Relaxed point defects in Cu2Ga3Al3TeS9 (P1)

Each is one defect in a periodic cell, named by the atoms that it adds and removes. Nearby atoms may have rearranged, and its site needn't be the most stable one. Unless it was free, the lattice is the bulk crystal's, which may come from another functional.

Al in place of one Cu atom (Al10Cu5Ga9S27Te3, charge +1, atomic moments summing to 0.7 μB), loosely relaxed in r2SCAN:
54
Lattice="0.1601 -8.657 -4.9127 -0.0494 2.1937 -9.8321 11.8797 -0.0074 0.0046" pbc="T T T"
S 4.338 -5.379 -13.732
S 7.701 -6.534 -13.152
Ga 2.537 -4.435 -12.8
Al 9.386 -6.474 -11.716
S 6.391 -3.299 -11.703
Ga 1.085 -0.963 -11.261
S 9.97 -4.371 -11.203
S 1.878 -5.343 -10.823
Al 4.875 -2.077 -10.623
S 5.452 -6.441 -10.279
S 5.364 0.057 -10.275
Cu 8.161 -3.324 -10.229
S 8.723 -1.094 -9.697
Cu 3.638 -5.408 -9.357
Te 0.49 -2.49 -9.257
Cu 3.584 1.131 -9.34
S 4.21 -3.24 -8.83
Al 7.013 -6.455 -8.683
Al 6.917 0.024 -8.659
S 7.522 -4.325 -8.25
Ga 10.474 -7.616 -8.155
Ga 10.455 -1.11 -8.129
S 10.935 -5.43 -7.834
S 11.064 1.099 -7.754
Ga 2.606 -2.108 -7.748
S 3.173 -6.513 -7.346
S 2.993 0.138 -7.309
S 6.542 -7.596 -6.805
Al 9.228 -4.33 -6.836
S 6.337 -1.145 -6.822
Ga 1.21 -5.163 -6.681
Ga 1.092 1.222 -6.404
S 9.908 -2.259 -6.278
Al 4.888 -6.514 -5.802
Al 4.813 0.112 -5.808
S 1.976 -3.048 -5.724
Cu 8.271 -7.683 -5.296
S 5.418 -4.3 -5.299
Cu 8.102 -1.187 -5.346
S 8.773 -5.436 -4.789
S 8.619 1.05 -4.839
Te 0.557 -6.692 -4.57
Al 3.724 -3.167 -4.383
Te 0.403 -0.249 -4.4
S 4.306 -1.054 -3.858
Al 7.06 -4.34 -3.67
Ga 10.561 -5.477 -3.261
S 7.636 -2.225 -3.326
S 11.142 -3.263 -2.806
Ga 2.471 -0.061 -2.814
S 3.063 -4.259 -2.42
Al 9.307 -2.177 -1.859
S 9.898 -0.092 -1.353
S 1.826 -1.098 -0.909

One interstitial Cu atom (Al18Cu13Ga18S54Te6, charge +1), relaxed in r2SCAN:
109
Lattice="-0.1725 8.6962 -9.8343 11.7935 4.3407 -4.9125 0.2833 -15.1596 -4.9104" pbc="T T T"
S 11.129 -3.207 -17.578
Al 9.299 -2.119 -16.632
S 9.873 -0.022 -16.116
Al 4.849 -4.226 -15.584
Cu 8.192 -5.448 -15.173
S 5.377 -2.101 -15.194
Cu 8.066 1.052 -15.173
S 8.746 -3.221 -14.641
S 8.623 3.279 -14.646
Cu 3.586 -1.041 -14.255
Te 0.49 -4.595 -14.238
S 4.294 -5.392 -13.742
S 4.17 1.114 -13.745
Al 6.923 -2.12 -13.582
Al 6.805 4.38 -13.598
S 7.708 -6.519 -13.181
S 7.583 -0.02 -13.19
S 7.456 6.48 -13.185
Ga 10.481 -3.254 -13.08
Ga 10.359 3.238 -13.095
Ga 10.244 9.759 -13.074
S 11.217 -7.554 -12.654
Ga 2.597 -4.374 -12.687
S 11.093 -1.061 -12.665
Ga 2.469 2.119 -12.691
S 10.967 5.438 -12.682
S 3.122 -8.594 -12.239
S 3.003 -2.093 -12.247
S 2.883 4.407 -12.235
Al 9.139 6.534 -11.751
Al 9.381 -6.464 -11.725
S 6.391 -3.257 -11.727
Al 9.255 0.028 -11.743
S 6.267 3.24 -11.737
S 6.144 9.748 -11.741
Ga 1.265 -7.465 -11.315
Ga 1.149 -0.986 -11.333
Ga 1.031 5.533 -11.329
S 9.952 -4.366 -11.205
S 9.837 2.126 -11.216
S 9.71 8.631 -11.213
S 1.891 -5.389 -10.776
S 1.745 1.105 -10.786
S 1.635 7.615 -10.781
Al 4.893 -8.575 -10.651
Al 4.801 -2.085 -10.682
Al 4.696 4.432 -10.699
S 5.466 -6.461 -10.283
Cu 8.149 -3.292 -10.251
S 5.326 0.05 -10.282
Cu 8.042 3.229 -10.298
S 5.207 6.551 -10.267
Cu 8.329 -9.783 -10.198
S 8.843 -7.553 -9.717
S 8.707 -1.057 -9.726
S 8.608 5.436 -9.738
Te 0.575 -8.946 -9.322
Cu 3.675 -5.392 -9.339
Te 0.454 -2.456 -9.334
Cu 3.514 1.058 -9.343
Te 0.324 4.052 -9.338
Cu 3.414 7.621 -9.34
S 4.371 -9.738 -8.812
S 4.264 -3.236 -8.826
S 4.081 3.244 -8.834
Al 7.01 -6.467 -8.661
Al 6.872 0 -8.684
Al 6.803 6.55 -8.712
S 7.793 -10.862 -8.25
S 7.667 -4.366 -8.269
S 7.577 2.135 -8.29
Ga 10.576 -7.6 -8.152
Ga 10.444 -1.113 -8.165
Ga 10.343 5.415 -8.168
Ga 2.67 -8.713 -7.757
Ga 2.552 -2.246 -7.773
S 11.178 -5.406 -7.743
S 11.055 1.089 -7.749
Ga 2.378 4.298 -7.742
S 3.211 -12.942 -7.31
S 3.094 -6.436 -7.327
S 2.944 0.047 -7.329
Cu 5.809 3.248 -7.314
S 6.477 -7.606 -6.811
Al 9.336 -4.323 -6.816
S 6.357 -1.097 -6.808
Al 9.258 2.189 -6.787
S 6.285 5.443 -6.792
Ga 1.36 -11.818 -6.399
Ga 1.236 -5.328 -6.412
Ga 1.09 1.165 -6.417
S 9.914 -2.222 -6.29
S 9.802 4.296 -6.293
S 1.97 -9.736 -5.852
S 1.847 -3.246 -5.858
S 1.7 3.25 -5.852
Al 4.896 -6.423 -5.759
Al 4.734 0.038 -5.78
S 5.423 -4.294 -5.363
Cu 8.118 -1.148 -5.333
S 5.254 2.195 -5.329
S 8.673 1.084 -4.808
Te 0.539 -6.795 -4.411
Cu 3.632 -3.24 -4.42
Te 0.42 -0.299 -4.409
Cu 3.456 3.287 -4.396
S 4.212 -1.08 -3.908
Al 6.883 2.199 -3.737
Ga 2.515 -0.058 -2.851

One Cu vacancy (Al18Cu11Ga18S54Te6, charge -1), relaxed in r2SCAN:
107
Lattice="-0.1725 8.6962 -9.8343 11.7935 4.3407 -4.9125 0.2833 -15.1596 -4.9104" pbc="T T T"
S 11.129 -3.202 -17.561
Al 9.289 -2.119 -16.616
S 9.871 -0.014 -16.122
Al 4.849 -4.215 -15.585
Cu 8.193 -5.436 -15.154
S 5.373 -2.088 -15.211
Cu 8.065 1.057 -15.161
S 8.738 -3.209 -14.625
S 8.63 3.28 -14.617
Cu 3.583 -1.041 -14.253
Te 0.502 -4.586 -14.228
S 4.285 -5.382 -13.748
S 4.159 1.12 -13.742
Al 6.889 -2.113 -13.556
Al 6.808 4.379 -13.578
S 7.721 -6.527 -13.179
S 7.593 -0.016 -13.182
S 7.469 6.481 -13.182
Ga 10.356 3.244 -13.06
Ga 10.239 9.765 -13.073
Ga 10.449 -3.284 -13.023
S 11.219 -7.562 -12.658
Ga 2.607 -4.354 -12.675
S 11.073 -1.069 -12.651
Ga 2.46 2.128 -12.683
S 10.971 5.445 -12.65
S 3.14 -8.578 -12.227
S 3.009 -2.078 -12.237
S 2.876 4.414 -12.24
Al 9.39 -6.437 -11.716
S 6.414 -3.223 -11.728
Al 9.236 0.02 -11.694
S 6.269 3.254 -11.716
Al 9.135 6.537 -11.724
S 6.147 9.755 -11.725
Ga 1.28 -7.463 -11.315
Ga 1.153 -0.978 -11.327
Ga 1.019 5.529 -11.334
S 9.923 -4.374 -11.18
S 9.832 2.128 -11.191
S 9.708 8.639 -11.205
S 1.896 -5.381 -10.771
S 1.753 1.112 -10.773
S 1.639 7.611 -10.78
Al 4.949 -8.558 -10.653
Al 4.861 -2.073 -10.697
Al 4.681 4.433 -10.672
S 5.335 0.065 -10.26
S 5.215 6.556 -10.266
Cu 8.286 -9.79 -10.242
S 5.481 -6.441 -10.247
Cu 8.033 3.206 -10.239
S 8.842 -7.568 -9.722
S 8.69 -1.066 -9.724
S 8.592 5.438 -9.72
Te 0.573 -8.919 -9.316
Cu 3.68 -5.38 -9.329
Te 0.458 -2.432 -9.314
Cu 3.54 1.118 -9.337
Te 0.331 4.072 -9.322
Cu 3.419 7.621 -9.337
S 4.368 -9.733 -8.825
S 4.263 -3.221 -8.839
S 4.118 3.276 -8.826
Al 6.918 0.037 -8.683
Al 6.772 6.542 -8.66
Al 7.042 -6.433 -8.628
S 7.81 -10.874 -8.261
S 7.734 -4.38 -8.28
Ga 10.567 -7.589 -8.163
Ga 10.398 -1.113 -8.187
S 7.539 2.15 -8.248
Ga 10.331 5.409 -8.158
Ga 2.677 -8.711 -7.764
Ga 2.573 -2.218 -7.772
Ga 2.434 4.305 -7.761
S 11.18 -5.404 -7.721
S 11.046 1.081 -7.736
S 3.212 -12.937 -7.318
S 3.089 -6.43 -7.319
S 2.974 0.071 -7.323
S 6.475 -7.613 -6.799
Al 9.317 -4.321 -6.804
S 6.366 -1.085 -6.812
Al 9.22 2.188 -6.813
S 6.236 5.407 -6.803
Ga 1.355 -11.819 -6.406
Ga 1.218 -5.324 -6.416
Ga 1.122 1.184 -6.409
S 9.933 -2.219 -6.287
S 9.801 4.287 -6.288
S 1.974 -9.739 -5.86
S 1.854 -3.243 -5.867
S 1.722 3.271 -5.861
Al 4.9 -6.423 -5.754
Al 4.781 0.085 -5.76
S 5.426 -4.295 -5.347
Cu 8.127 -1.144 -5.339
S 5.299 2.213 -5.347
S 8.68 1.089 -4.804
Te 0.537 -6.785 -4.399
Cu 3.63 -3.237 -4.419
Te 0.426 -0.287 -4.407
Cu 3.503 3.271 -4.418
S 4.212 -1.077 -3.916
Al 6.858 2.191 -3.746
Ga 2.525 -0.058 -2.848
